Relaxed structures: W3Mn on amorphous HfSiO4

The learned potential PET-MAD made the oxide and the electrode by melting and quenching. DFT then relaxed the atoms toward forces of 0.1 eV/Å.

A periodic stack of oxide and electrode (Hf19Mn21O76Si19W61), relaxed in r2SCAN:
196
Lattice="10.5 0 0 0 10.5 0 0 0 26.8274" pbc="T T T"
O 5.09 3.669 0.32
O 3.023 5.593 0.311
Si 6.097 6.66 0.33
Si 3.497 4.026 0.427
O 7.061 5.343 0.362
Si 6.716 3.752 0.475
Si 2.666 9.887 0.513
O 6.897 8.012 0.565
O 3.108 8.332 0.595
O 10.365 6.42 0.952
Si 10.092 10.391 0.995
O 6.38 0.362 1.056
Si 3.375 6.858 1.266
O 1.227 10.11 1.31
O 3.58 0.412 1.447
O 4.964 6.645 1.533
O 9.245 9.201 1.609
O 7.468 3.239 1.793
O 10.034 1.22 1.948
O 0.227 3.857 1.869
O 3.164 3.557 1.957
Si 5.111 0.505 2.131
Hf 7.354 9.15 2.145
O 2.439 6.712 2.576
Hf 9.178 2.979 2.727
Hf 0.373 5.606 2.695
O 5.242 9.505 2.828
Hf 1.396 1.035 3.063
O 5.262 1.656 3.208
O 7.754 0.101 3.514
Si 3.058 3.625 3.564
O 7.108 7.856 3.639
O 9.3 4.8 3.824
O 1.889 4.664 3.962
O 2.807 2.109 4.063
O 0.174 2.196 4.239
O 1.212 10.209 4.292
O 8.124 2.534 4.475
O 4.328 4.025 4.513
O 0.631 6.848 4.553
O 4.723 6.758 4.641
Hf 2.691 6.513 4.696
Hf 4.916 8.828 4.704
Si 7.89 0.939 4.842
O 2.945 8.455 4.901
Si 7.532 7.543 5.15
O 4.052 0.093 5.158
Hf 4.863 2.003 5.273
O 7.22 5.984 5.448
O 9.011 8.011 5.495
O 9.209 0.541 5.691
Hf 8.417 4.273 5.696
O 6.551 0.844 5.765
Si 10.371 1.676 5.773
O 6.422 3.601 5.884
Si 10.357 7.248 5.929
Hf 5.24 5.289 6.02
O 6.489 8.463 6.035
Hf 2.291 10.05 6.121
O 1.124 1.154 6.617
O 9.784 2.968 6.591
O 9.928 5.802 6.626
O 3.064 5.856 6.607
O 0.843 8.312 6.723
W 6.397 0.712 7.91
W 6.426 3.433 7.999
W 6.513 8.684 8.117
W 3.913 2.275 8.165
W 2.644 7.572 8.214
W 1.625 5.131 8.427
Mn 4.031 5.329 8.444
W 3.953 10.102 8.468
W 9.017 2.624 8.569
W 9.273 5.512 8.654
W 6.674 6.073 8.772
W 0.618 9.163 8.803
W 1.068 1.225 9.146
W 8.46 0.042 9.386
W 8.654 7.798 9.628
Mn 2.444 3.434 9.723
W 4.701 7.572 9.694
W 6.654 1.919 10.24
W 4.884 4.062 10.341
W 0.638 7.097 10.303
W 0.189 4.144 10.516
W 7.634 4.242 10.503
W 3.764 1.431 10.572
W 2.499 9.362 10.622
W 2.945 5.933 10.822
W 5.63 9.975 10.807
Mn 9.363 2.026 10.93
Mn 6.591 6.945 11.105
W 10.14 9.91 11.321
Mn 7.764 8.788 11.608
W 1.322 1.485 11.811
W 8.969 5.919 11.837
Mn 7.732 0.655 12.092
Mn 4.539 7.895 12.307
W 2.907 3.609 12.453
Mn 2.1 8.004 12.541
W 5.757 5.229 12.635
Mn 1.016 5.811 12.647
W 5.498 2.036 12.651
Mn 10.021 7.817 12.787
W 3.489 0.12 12.876
W 7.931 3.172 12.928
W 0.089 3.608 13.075
Mn 9.709 1.298 13.368
W 5.979 9.659 13.427
Mn 8.654 9.749 13.639
W 3.382 6.145 13.706
W 7.61 7.338 13.721
W 0.912 9.771 13.769
W 4.644 3.59 14.575
Mn 1.176 7.2 14.647
W 1.773 1.772 14.701
W 9.63 5.695 14.688
W 3.442 8.8 14.827
W 7.215 1.437 14.878
W 1.806 4.559 15.012
W 5.459 6.869 15.127
W 7.186 4.696 15.154
Mn 9.642 8.335 15.161
W 4.599 0.916 15.26
Mn 9.701 0.295 15.518
W 9.495 2.909 15.59
W 7.168 9.39 15.851
Mn 1.207 9.192 16.264
Mn 2.838 7.233 16.503
W 4.031 5.063 16.609
Mn 3.203 2.51 16.654
W 7.926 6.926 16.671
W 6.348 3.037 16.865
W 0.308 6.662 16.959
W 0.885 1.108 17.113
Mn 8.27 1.21 17.104
W 0.842 3.835 17.202
W 3.257 10.102 17.204
W 5.801 0.475 17.522
W 5.057 8.027 17.482
W 9.611 9.263 17.499
W 8.848 4.543 17.655
W 6.164 5.587 17.958
W 7.225 9.033 18.469
Mn 2.532 1.873 18.56
Mn 9.178 7.248 18.617
Hf 0.057 2.843 19.807
O 8.825 4.096 19.779
O 2.117 2.351 20.366
O 8.968 6.747 20.478
O 9.674 1.292 20.628
O 6.624 5.308 20.605
Si 8.236 5.235 20.747
O 0.782 4.319 20.953
O 3.572 4.542 20.968
Si 2.245 3.721 21.331
O 7.321 0.665 21.725
O 5.533 2.673 21.885
Si 8.871 1.151 22.01
Hf 5.279 4.615 21.995
Si 9.485 6.88 22.062
O 8.83 5.356 22.313
O 0.551 7.061 22.271
Si 6.074 1.317 22.543
O 8.822 2.639 22.692
O 4.831 0.304 22.768
O 8.661 8.028 22.819
O 2.258 3.467 22.951
O 9.583 0.142 23.055
O 4.255 5.904 23.27
O 1.845 9.604 23.417
O 6.561 4.601 23.607
O 6.248 7.697 23.63
Hf 1.726 7.518 23.781
O 6.74 1.685 24.031
Hf 8.03 3.569 24.215
Si 4.959 6.954 24.243
Si 7.738 8.076 24.169
Hf 3.684 10.11 24.188
O 3.747 8.106 24.3
Hf 0.289 10.424 24.549
O 0.694 1.813 24.624
Hf 1.31 3.649 24.659
O 1.372 5.824 24.81
O 7.649 9.533 24.867
O 9.776 4.391 25.102
O 0.369 8.171 25.069
O 8.352 6.951 25.156
O 5.023 0.059 25.575
Hf 6.832 0.588 25.756
Hf 10.109 6.345 25.845
O 5.263 6.566 25.77
O 2.364 10.35 25.84
O 7.353 2.811 26.107
O 2.643 3.307 26.107
O 9.709 0.182 26.308

A periodic stack of oxide and electrode (Hf19Mn21O76Si19W61), relaxed in r2SCAN:
196
Lattice="10.5 0 0 0 10.5 0 0 0 26.7705" pbc="T T T"
O 6.211 1.248 0.024
Hf 5.638 3.305 0.172
O 5.748 6.756 0.171
O 4.041 0.008 0.295
O 8.977 8.376 0.311
O 9.25 0.792 0.558
O 6.331 9.263 0.663
O 1.827 8.849 0.834
Si 5.5 0.12 0.989
O 4.14 4.783 1.012
Hf 2.345 0.496 1.323
O 2.058 6.443 1.426
Si 5.84 7.85 1.377
O 9.163 6.159 1.474
O 2.944 2.316 1.706
O 0.408 3.935 1.703
O 6.447 4.007 1.91
Hf 2.292 4.213 1.928
O 4.373 8.013 1.986
Si 9.47 0.93 2.168
O 6.984 7.517 2.435
O 5.508 0.518 2.515
O 0.596 0.759 2.575
Hf 9.201 4.324 2.615
Hf 8.824 8.139 2.601
O 8.926 2.34 2.703
O 8.754 10.085 2.73
Hf 2.492 7.916 2.765
O 2.8 9.975 3.142
O 0.484 8.15 3.386
Si 6.101 4.276 3.472
O 2.402 4.357 3.883
O 5.506 5.769 4.042
O 5.198 3.144 4.119
O 7.611 4.542 4.094
O 10.146 5.284 4.076
Hf 4.95 10.345 4.293
O 3.15 7.063 4.436
Hf 1.568 0.591 4.522
O 8.825 8.026 4.619
O 5.326 8.46 4.596
Si 4.705 7 4.843
Si 10.383 8.357 4.935
O 1.073 2.397 4.967
O 3.454 0.903 5.149
Si 1.972 3.697 5.3
O 0.399 9.793 5.448
O 6.074 0.773 5.521
Si 10.336 5.659 5.623
Hf 6.988 5.569 5.914
O 0.439 7.164 5.902
Hf 5.002 2.359 6.029
O 0.98 4.665 6.23
O 3.231 3.43 6.277
O 5.229 6.588 6.335
O 8.937 5.566 6.418
O 6.319 3.848 6.462
W 3.412 3.035 8.509
W 6.084 3.977 8.535
W 8.525 6.253 8.489
W 5.795 6.693 8.469
W 0.569 7.405 8.536
W 0.88 4.613 8.554
W 3.294 5.698 8.561
W 3.211 8.332 8.613
W 3.174 0.449 8.728
W 0.611 10.132 8.663
W 8.14 8.86 8.818
Mn 5.454 9.145 8.845
W 5.863 1.2 8.932
Mn 0.877 2.114 8.942
W 9.19 3.276 9.045
Mn 2.148 3.879 10.526
W 4.774 4.864 10.605
Mn 7.324 5.136 10.561
W 9.861 5.452 10.618
W 1.917 6.447 10.627
Mn 4.28 7.414 10.652
W 9.711 8.203 10.678
W 9.794 0.41 10.802
W 7.35 2.685 10.785
W 6.901 7.641 10.787
W 1.823 9.148 10.782
W 1.926 1.364 10.914
W 4.54 2.196 10.867
W 4.454 9.912 10.873
W 7.145 10.361 10.868
Mn 10.096 2.834 11.174
W 0.728 4.497 12.667
W 3.402 5.436 12.741
Mn 5.732 1.236 12.835
W 8.527 6.221 12.786
W 8.38 1.414 12.948
W 6.137 3.735 12.852
W 5.85 6.412 12.902
W 0.566 7.216 12.881
W 3.114 8.068 12.901
W 3.146 0.341 13.03
W 8.462 8.998 12.955
Mn 0.613 1.789 13.122
W 0.535 9.876 13.185
W 5.536 9.204 13.347
W 3.035 2.96 13.537
Mn 9.062 3.549 13.762
Mn 7.106 10.447 14.64
Mn 7.018 2.571 14.893
Mn 7.517 4.988 14.897
W 7.192 7.508 15.038
W 4.857 1.318 15.124
W 0.596 3.181 15.096
W 2.173 5.538 15.069
W 9.93 5.687 15.067
W 4.336 7.148 15.076
Mn 1.528 7.873 15.064
Mn 9.626 8.302 15.112
Mn 3.144 9.495 15.081
W 9.582 0.834 15.243
Mn 1.937 1.025 15.189
W 4.946 4.422 15.19
W 5.576 9.358 16.308
W 2.911 3.074 16.403
W 0.83 9.796 16.635
Mn 7.217 1.135 16.654
W 9.06 3.321 16.928
Mn 6.904 4.198 16.93
W 8.447 9.023 16.952
W 8.475 6.268 17.114
Mn 3.021 7.958 17.081
Mn 0.762 4.639 17.178
W 5.677 6.576 17.19
W 0.633 7.128 17.206
W 3.412 0.248 17.34
W 3.284 5.52 17.416
W 1.008 1.884 17.686
W 5.157 2.853 17.714
W 9.229 0.826 18.066
Mn 6.168 0.471 18.193
W 4.433 8.748 18.62
W 7.407 2.421 19.001
Si 3.392 1.563 19.365
O 4.29 3.03 19.716
O 1.867 1.974 19.997
O 3.409 8.675 20.481
O 4.188 0.869 20.802
O 7.03 2.682 21.009
O 1.833 6.337 21.193
Si 3.123 7.293 21.277
O 4.507 6.476 21.354
Hf 5.022 2.678 21.581
Hf 1.332 2.006 21.923
O 9.918 2.035 21.871
Hf 3.799 9.963 22.161
O 8.021 10.412 22.403
O 1.737 0.04 22.529
O 1.587 3.973 22.466
Si 1.243 5.533 22.498
O 5.639 9.274 22.513
Hf 8.119 1.858 22.565
O 6.761 5.714 22.583
Si 5.206 5.914 22.712
O 3.395 2.22 22.784
O 4.598 4.381 22.788
O 10.234 5.938 22.761
O 2.912 8.064 22.76
Si 7.146 9.284 23.142
O 5.962 1.643 23.188
O 7.978 7.934 23.332
Hf 8.444 6.018 23.575
O 8.406 3.794 23.756
O 2.246 5.855 23.82
O 4.658 6.833 23.97
O 1.276 2 24.198
Hf 3.256 3.635 24.232
O 3.704 10.296 24.224
Si 3.064 7.241 24.258
Hf 1.545 10.348 24.527
O 8.335 1.491 24.739
O 6.881 9.806 24.74
Hf 5.316 0.738 24.824
O 10.191 9.838 24.84
O 2.091 8.34 25.082
Si 8.535 3.049 25.201
O 4.359 2.378 25.425
O 4.897 4.718 25.467
O 8.553 6.144 25.544
Si 0.973 2.566 25.717
O 9.999 3.174 25.879
O 2.053 3.737 25.943
Hf 8.628 10.12 25.913
O 3.221 6.686 26.021
O 7.395 3.571 26.195
O 0.431 6.796 26.269
O 1.354 1.087 26.391
Si 4.502 5.815 26.581
Si 9.383 6.802 26.743
Si 1.828 7.441 26.762

A periodic stack of oxide and electrode (Hf19Mn21O76Si19W61), relaxed in r2SCAN:
196
Lattice="10.5 0 0 0 10.5 0 0 0 27.3116" pbc="T T T"
O 3.644 10.083 0.023
Si 8.707 9.102 0.166
O 1.871 3.241 0.375
O 5.477 7.928 0.437
O 8.381 0.182 0.475
Hf 7.428 4.297 0.562
O 1.152 0.477 0.837
Hf 0.105 4.498 1.01
O 4.181 1.865 1.068
O 2.604 7.949 1.23
O 6.999 2.371 1.533
O 8.415 8.2 1.453
Si 7.473 0.798 1.652
Hf 4.634 9.175 1.703
Hf 2.073 1.853 1.832
O 8.713 5.226 1.843
O 5.549 4.557 1.911
O 6.082 0.04 2.027
O 0.536 6.371 2.184
O 0.354 2.949 2.452
Si 1.847 7.295 2.541
Hf 5.167 2.686 2.749
O 3.169 10.354 2.671
Hf 8.941 6.925 2.89
O 8.428 0.715 3.004
O 3.213 3.122 3.188
O 1.133 8.683 3.181
Hf 5.12 5.933 3.439
O 2.992 6.557 3.449
O 5.096 8.186 3.369
O 7.001 6.608 3.573
Si 2.051 9.932 3.78
O 1.438 0.987 3.933
O 8.434 8.726 4.114
Hf 10.1 2.258 4.238
O 5.822 4.02 4.344
O 8.357 3.139 4.391
Si 8.372 10.325 4.397
O 4.766 1.662 4.557
O 9.457 6.162 4.668
Hf 6.493 8.21 4.931
O 2.615 9.318 5.13
O 6.882 10.298 5.1
O 9.533 0.567 5.208
Hf 2.884 2.513 5.163
Si 7.086 3.567 5.299
O 0.875 3.266 5.422
O 5.054 6.609 5.368
Hf 3.477 7.741 5.932
Si 8.653 5.983 6.029
O 7.532 4.834 6.159
Hf 5.323 0.675 6.343
O 6.751 2.341 6.343
O 7.719 7.321 6.403
O 5.049 9.086 6.369
O 3.204 3.954 6.497
O 3.261 1.125 6.555
O 1.996 6.572 6.681
Hf 1.222 4.663 7.019
O 9.826 5.589 7.08
W 7.47 1.992 8.309
W 7.072 7.538 8.389
W 2.823 1.259 8.551
W 3.763 3.745 8.571
W 2.327 7.253 8.574
W 4.462 8.922 8.719
Mn 9.513 6.304 8.796
W 9.849 8.676 8.77
W 9.902 0.998 8.929
W 4.914 6.18 9.156
W 7.47 9.978 9.181
W 5.324 1.017 9.313
W 0.996 3.035 9.346
W 1.671 9.643 9.589
W 6.091 3.444 9.983
W 2.388 5.191 10.247
W 7.506 5.587 10.192
Mn 10.329 5.112 10.267
Mn 3.373 2.693 10.801
W 9.009 2.657 10.798
W 0.495 7.447 10.759
Mn 1.286 1.151 10.871
W 8.392 7.82 10.95
W 5.826 8.079 10.973
W 3.251 7.764 11.186
W 9.555 10.209 11.245
W 3.781 10.49 11.204
Mn 6.83 0.132 11.448
W 4.88 5.299 11.545
W 1.006 3.512 12.062
Mn 9.363 5.444 12.224
W 5.343 1.996 12.309
W 7.22 3.89 12.458
W 1.305 9.41 12.518
Mn 2.507 1.391 12.811
W 1.596 6.216 12.834
Mn 6.906 6.708 12.812
Mn 8.035 1.345 12.892
Mn 0.119 1.315 12.979
Mn 7.652 9.191 12.977
Mn 5.37 9.345 13.195
W 3.241 3.899 13.261
W 9.682 7.622 13.456
W 4.159 7.21 13.649
Mn 3.322 9.632 13.704
W 9.462 3.303 13.788
Mn 9.482 10.104 13.841
W 5.473 4.945 14.242
W 8.108 5.48 14.512
W 4.082 1.359 14.661
Mn 0.228 5.293 14.724
W 6.88 0.113 14.926
W 1.45 2.793 15.007
W 1.369 0.051 15.078
Mn 2.578 5.406 15.141
Mn 9.414 1.347 15.21
W 6.928 2.826 15.179
W 1.597 7.802 15.158
W 6.804 7.83 15.165
Mn 4.455 6.54 15.991
W 4.152 9.294 16.018
Mn 9.296 6.83 16.063
W 4.221 3.696 16.229
W 9.414 9.344 16.213
W 9.45 3.89 16.501
W 6.723 5.383 16.793
W 5.385 1.24 17.088
W 2.668 1.334 17.096
W 1.546 4.282 17.11
Mn 0.538 6.937 17.239
W 8.054 1.493 17.348
W 0.125 1.422 17.368
W 6.866 9.604 17.42
W 2.852 7.049 17.626
W 1.435 9.381 17.554
Mn 6.373 3.255 17.9
W 5.48 7.587 18.024
W 8.188 7.309 18.079
W 4.625 5.21 18.427
W 3.971 9.909 18.47
W 3.764 2.893 18.738
W 9.462 9.807 18.662
O 8.73 6.701 20.073
O 0.397 4.812 20.271
O 2.802 3.301 20.589
O 8.445 4.052 20.746
Si 9.414 5.328 20.692
O 8.185 9.577 20.697
O 5.755 0.549 21.222
Si 1.687 4.34 21.173
Hf 4.617 2.212 21.336
Si 7.303 0.198 21.566
O 2.385 5.729 21.641
O 8.135 1.585 21.654
O 6.111 3.367 21.658
Si 7.699 3.134 21.85
Hf 8.132 7.922 21.963
O 9.428 5.941 22.224
O 1.104 3.568 22.482
O 6.4 7.199 22.545
O 2.207 8.278 22.544
Si 2.372 6.722 22.912
O 7.359 9.804 22.973
O 1.961 1.163 23.215
O 3.649 3.108 23.236
O 8.116 3.585 23.352
Si 2.03 2.745 23.537
O 3.875 6.531 23.576
O 9.333 7.934 23.553
Si 9.911 6.422 23.736
Hf 2.587 9.843 23.69
O 1.035 6.31 23.844
Si 5.48 6.653 23.773
O 5.993 1.689 24.021
O 4.493 9.814 24.003
O 6.117 5.143 24.067
Si 7.637 4.53 24.566
Hf 6.199 10.397 24.643
O 8.891 5.582 24.735
Hf 4.932 3.238 24.86
O 1.571 3.239 25.002
O 5.769 7.535 25.106
O 1.86 9.362 25.35
O 3.857 1.82 25.77
O 6.94 3.676 25.793
O 3.68 4.446 25.928
Si 2.131 4.111 26.285
O 7.602 8.684 26.306
O 5.913 0.518 26.565
Si 6.487 7.479 26.59
O 1.113 5.297 26.738
O 7.095 6.045 26.934
Si 4.421 0.965 27
O 10.208 8.835 27.012
O 9.201 3.67 27.287
Hf 1.603 9.307 27.279
